Relaxed surfaces of Li2Mo3Se4 (P-1)

Miller indices refer to the conventional cell with roughly a = 7.0 Å, b = 7.0 Å, c = 7.0 Å, alpha = 93.0°, beta = 96.0°, gamma = 96.0°. A slab's termination, or an adsorbate's site, needn't be the most stable one. Unless it was free, the lattice is the bulk crystal's, which may come from another functional.

A (100) slab (16 Li, 24 Mo and 32 Se atoms), relaxed in r2SCAN:
72
Lattice="9.7929 0 0 0.1561 9.9691 0 0 0 28.4298" pbc="T T F"
Li 2.551 2.043 7.451
Se 4.976 1.607 8.032
Li 7.109 2.714 8.069
Se 0.3 6.672 8.164
Se 6.9 5.081 8.629
Se 1.889 0.001 8.671
Mo 9.356 4.405 9.059
Mo 4.481 9.304 9.07
Se 2.07 3.767 9.223
Se 6.98 8.715 9.21
Li 9.568 9.044 9.15
Li 4.566 4.458 9.41
Se 8.629 1.979 9.864
Se 3.76 6.966 9.916
Mo 8.405 6.543 10.137
Mo 3.408 1.535 10.157
Mo 5.954 0.872 10.442
Mo 1.165 5.896 10.471
Mo 7.651 4.163 11.015
Mo 2.813 9.141 11.061
Mo 0.425 3.526 11.341
Mo 5.389 8.499 11.344
Se 5.048 3.079 11.587
Se 0.218 8.063 11.616
Li 9.075 0.595 12.076
Se 6.739 6.28 12.141
Se 1.769 1.311 12.171
Li 4.219 5.747 12.243
Mo 4.277 0.726 12.497
Mo 9.245 5.708 12.504
Se 6.743 0.048 12.814
Se 1.914 5.015 12.857
Se 8.549 3.32 13.354
Se 3.738 8.317 13.376
Li 1.257 2.545 14.24
Li 6.263 2.681 14.166
Li 6.545 7.61 14.19
Li 1.539 7.474 14.264
Se 4.064 1.838 15.054
Se 9.046 6.835 15.075
Se 0.903 0.137 15.615
Se 5.888 5.14 15.573
Mo 8.35 4.447 15.926
Mo 3.525 9.429 15.933
Li 3.583 4.408 16.187
Se 1.063 3.875 16.289
Se 6.033 8.844 16.259
Li 8.52 9.56 16.354
Se 7.584 2.092 16.814
Se 2.754 7.076 16.843
Mo 2.413 1.657 17.086
Mo 7.377 6.629 17.089
Mo 4.989 1.014 17.369
Mo 0.151 5.992 17.415
Mo 6.637 4.26 17.959
Mo 1.848 9.283 17.988
Mo 9.19 3.612 18.292
Mo 4.394 8.62 18.273
Se 4.042 3.189 18.513
Se 8.966 8.176 18.566
Li 3.236 5.697 19.02
Se 0.822 1.44 19.219
Se 5.732 6.388 19.207
Li 8.027 1.111 19.279
Mo 3.321 0.851 19.359
Mo 8.239 5.75 19.371
Se 5.757 0.184 19.759
Se 0.902 5.074 19.801
Se 7.502 3.483 20.266
Li 0.693 7.441 20.361
Se 2.826 8.548 20.398
Li 5.251 8.112 20.979

A (001) slab (16 Li, 24 Mo and 32 Se atoms), relaxed in r2SCAN:
72
Lattice="7.0421 0 0 -1.385 13.9479 0 0 0 28.3458" pbc="T T F"
Li 3.733 0.171 8.003
Se 4.059 2.51 8.016
Li -0.003 5.158 8.219
Se 3.341 9.205 8.179
Li -0.67 11.951 8.205
Se 4.179 12.713 8.72
Se 4.826 5.895 8.781
Mo 2.764 4.416 9.038
Mo 2.09 11.218 9.029
Se 0.577 2.937 9.138
Se -0.124 9.787 9.182
Se 1.443 6.464 9.849
Se 0.748 13.388 9.762
Mo 4.976 3.634 10.15
Mo 4.277 10.507 10.178
Mo 2.785 2.183 10.332
Li 6.244 7.486 10.42
Mo 2.097 9.067 10.425
Li 0.155 0.401 11.043
Mo 2.96 12.667 11.031
Mo 3.653 5.745 11.088
Mo 1.427 4.26 11.273
Mo 0.738 11.186 11.272
Se 4.971 1.411 11.576
Se 4.291 8.377 11.715
Se 5.187 11.92 12.249
Se 5.872 4.95 12.263
Mo 3.665 3.504 12.465
Mo 2.962 10.482 12.501
Se 1.552 2 12.626
Se 0.856 8.98 12.69
Se 2.316 5.596 13.296
Se 1.612 12.579 13.255
Li 6.535 2.851 13.793
Li 5.793 9.781 13.751
Li 3.8 0.807 14.06
Li 2.798 7.808 14.286
Li 0.064 5.764 14.552
Li -0.579 12.782 14.595
Se 4.283 3.019 15.05
Se 3.602 9.984 15.091
Se 5.047 6.615 15.72
Se 4.358 13.583 15.655
Mo 2.252 12.081 15.845
Mo 2.934 5.11 15.881
Se 0.726 3.665 16.083
Se 0.027 10.643 16.097
Se 2.307 0.238 16.631
Se 1.627 7.204 16.77
Mo 5.171 4.355 17.072
Mo 4.476 11.377 17.074
Mo 2.946 2.87 17.258
Li -0.599 8.214 17.303
Mo 2.253 9.896 17.315
Li 0.355 1.129 17.926
Mo 3.116 13.496 17.921
Mo 3.813 6.432 18.014
Mo 1.623 4.981 18.196
Mo 0.936 12.056 18.168
Se 5.156 2.151 18.496
Se 4.466 9.175 18.584
Se 6.022 5.678 19.208
Se 5.338 12.776 19.164
Mo 3.835 4.198 19.308
Mo 3.123 11.344 19.317
Se 1.772 2.72 19.564
Se 1.035 9.85 19.626
Li 6.602 3.457 20.127
Li 5.883 10.611 20.141
Se 1.873 13.357 20.167
Se 2.54 6.105 20.33
Li 2.866 8.444 20.342

A (101) slab (12 Li, 18 Mo and 24 Se atoms), relaxed in r2SCAN with the first 27 atoms held:
54
Lattice="7.0421 0 0 -0.568 10.3984 0 0 0 29.7912" pbc="T T F"
Li 6.371 1.224 11.906
Mo 2.808 4.335 11.857
Se 0.858 10.28 12.187
Se 4.299 9.181 12.518
Li 6.412 7.813 12.588
Se 1.482 6.445 12.657
Se 4.924 5.346 12.988
Mo 3.541 0.893 13.318
Li -0.022 4.004 13.269
Mo 2.112 8.869 13.945
Se 2.187 2.976 14.128
Se 5.769 1.831 14.439
Mo 1.335 0.624 14.717
Li 2.829 5.228 14.896
Mo 4.322 9.831 15.074
Se -0.112 8.624 15.352
Se 3.47 7.479 15.663
Mo 3.545 1.586 15.846
Li 5.679 6.451 16.522
Mo 2.116 9.562 16.473
Se 0.733 5.11 16.803
Se 4.175 4.01 17.134
Li 6.287 2.642 17.204
Se 1.358 1.274 17.274
Se 4.799 0.175 17.604
Mo 2.849 6.12 17.934
Li 6.328 9.231 17.885
Se 1.68 5.074 7.536
Li 6.439 5.758 7.668
Se 4.946 3.835 7.967
Mo 3.718 5.989 8.731
Mo 2.803 3.691 9.344
Se 2.429 8.089 9.315
Se 5.911 6.986 9.801
Mo 1.491 5.824 10.077
Mo 5.041 4.569 10.46
Li 2.784 10.188 10.471
Se 0.599 3.404 10.727
Se 4.132 2.157 10.981
Mo 3.689 6.758 11.203
Mo 1.997 3.673 18.573
Se 1.508 8.26 18.846
Se 5.051 7.062 19.054
Li 2.851 0.324 19.16
Mo 0.637 5.836 19.346
Mo 4.192 4.618 19.699
Se 6.823 3.41 19.973
Mo 2.832 6.735 20.446
Se 3.289 2.335 20.455
Mo 1.977 4.402 21.053
Li 5.541 7.196 21.476
Se 0.758 6.514 21.951
Li 6.291 4.459 22.137
Se 4.037 5.346 22.285

A (010) slab (16 Li, 24 Mo and 32 Se atoms), relaxed in r2SCAN:
72
Lattice="7.0083 0 0 -1.6084 13.7719 0 0 0 28.5891" pbc="T T F"
Li 6.093 3.523 7.569
Li 2.064 0.619 7.964
Li 1.288 7.717 7.953
Se 4.22 1.948 8.073
Se 3.461 8.855 8.14
Se 5.123 5.431 8.804
Se 4.336 12.284 8.845
Mo 2.995 3.989 9.092
Mo 2.216 10.87 9.111
Se 0.802 2.541 9.206
Se 0.011 9.472 9.237
Se 1.662 6.027 9.89
Se 0.887 12.916 9.915
Mo 5.204 3.211 10.208
Mo 4.427 10.1 10.205
Mo 3.038 1.765 10.462
Mo 2.242 8.657 10.474
Li -0.442 7.141 10.657
Li -1.31 13.69 10.733
Mo 3.889 5.32 11.118
Mo 3.107 12.2 11.138
Mo 1.701 3.877 11.369
Mo 0.917 10.758 11.394
Se 5.26 1.052 11.625
Se 4.457 7.92 11.636
Se 6.118 4.558 12.249
Se 5.333 11.438 12.285
Mo 3.954 3.069 12.548
Mo 3.17 9.952 12.567
Se 1.73 1.669 12.695
Se 0.937 8.549 12.723
Se 2.655 5.158 13.466
Se 1.874 12.048 13.507
Li 4.861 6.657 13.82
Li 4.051 13.536 13.837
Li 0.205 3.631 14.311
Li -0.421 10.558 14.278
Li 2.74 0.653 14.753
Li 1.93 7.532 14.769
Se 4.917 2.141 15.082
Se 4.137 9.031 15.123
Se 5.855 5.64 15.866
Se 5.061 12.52 15.894
Mo 3.622 4.237 16.023
Mo 2.837 11.12 16.041
Se 1.459 2.751 16.304
Se 0.674 9.631 16.34
Se 2.335 6.269 16.953
Se 1.532 13.138 16.964
Mo 5.874 3.431 17.195
Mo 5.091 10.312 17.22
Mo 3.685 1.989 17.451
Mo 2.902 8.87 17.471
Li 1.094 0.499 17.856
Li 0.225 7.048 17.932
Mo 4.549 5.532 18.116
Mo 3.753 12.424 18.127
Mo 2.364 4.089 18.384
Mo 1.587 10.978 18.381
Se 5.905 1.273 18.674
Se 5.13 8.162 18.7
Se -0.227 4.717 19.352
Se -1.019 11.648 19.383
Mo 4.576 3.319 19.478
Mo 3.797 10.2 19.497
Se 2.456 1.905 19.744
Se 1.669 8.758 19.785
Se 3.331 5.334 20.449
Se 2.572 12.241 20.516
Li 5.504 6.472 20.636
Li 4.727 13.57 20.625
Li 0.699 10.666 21.02
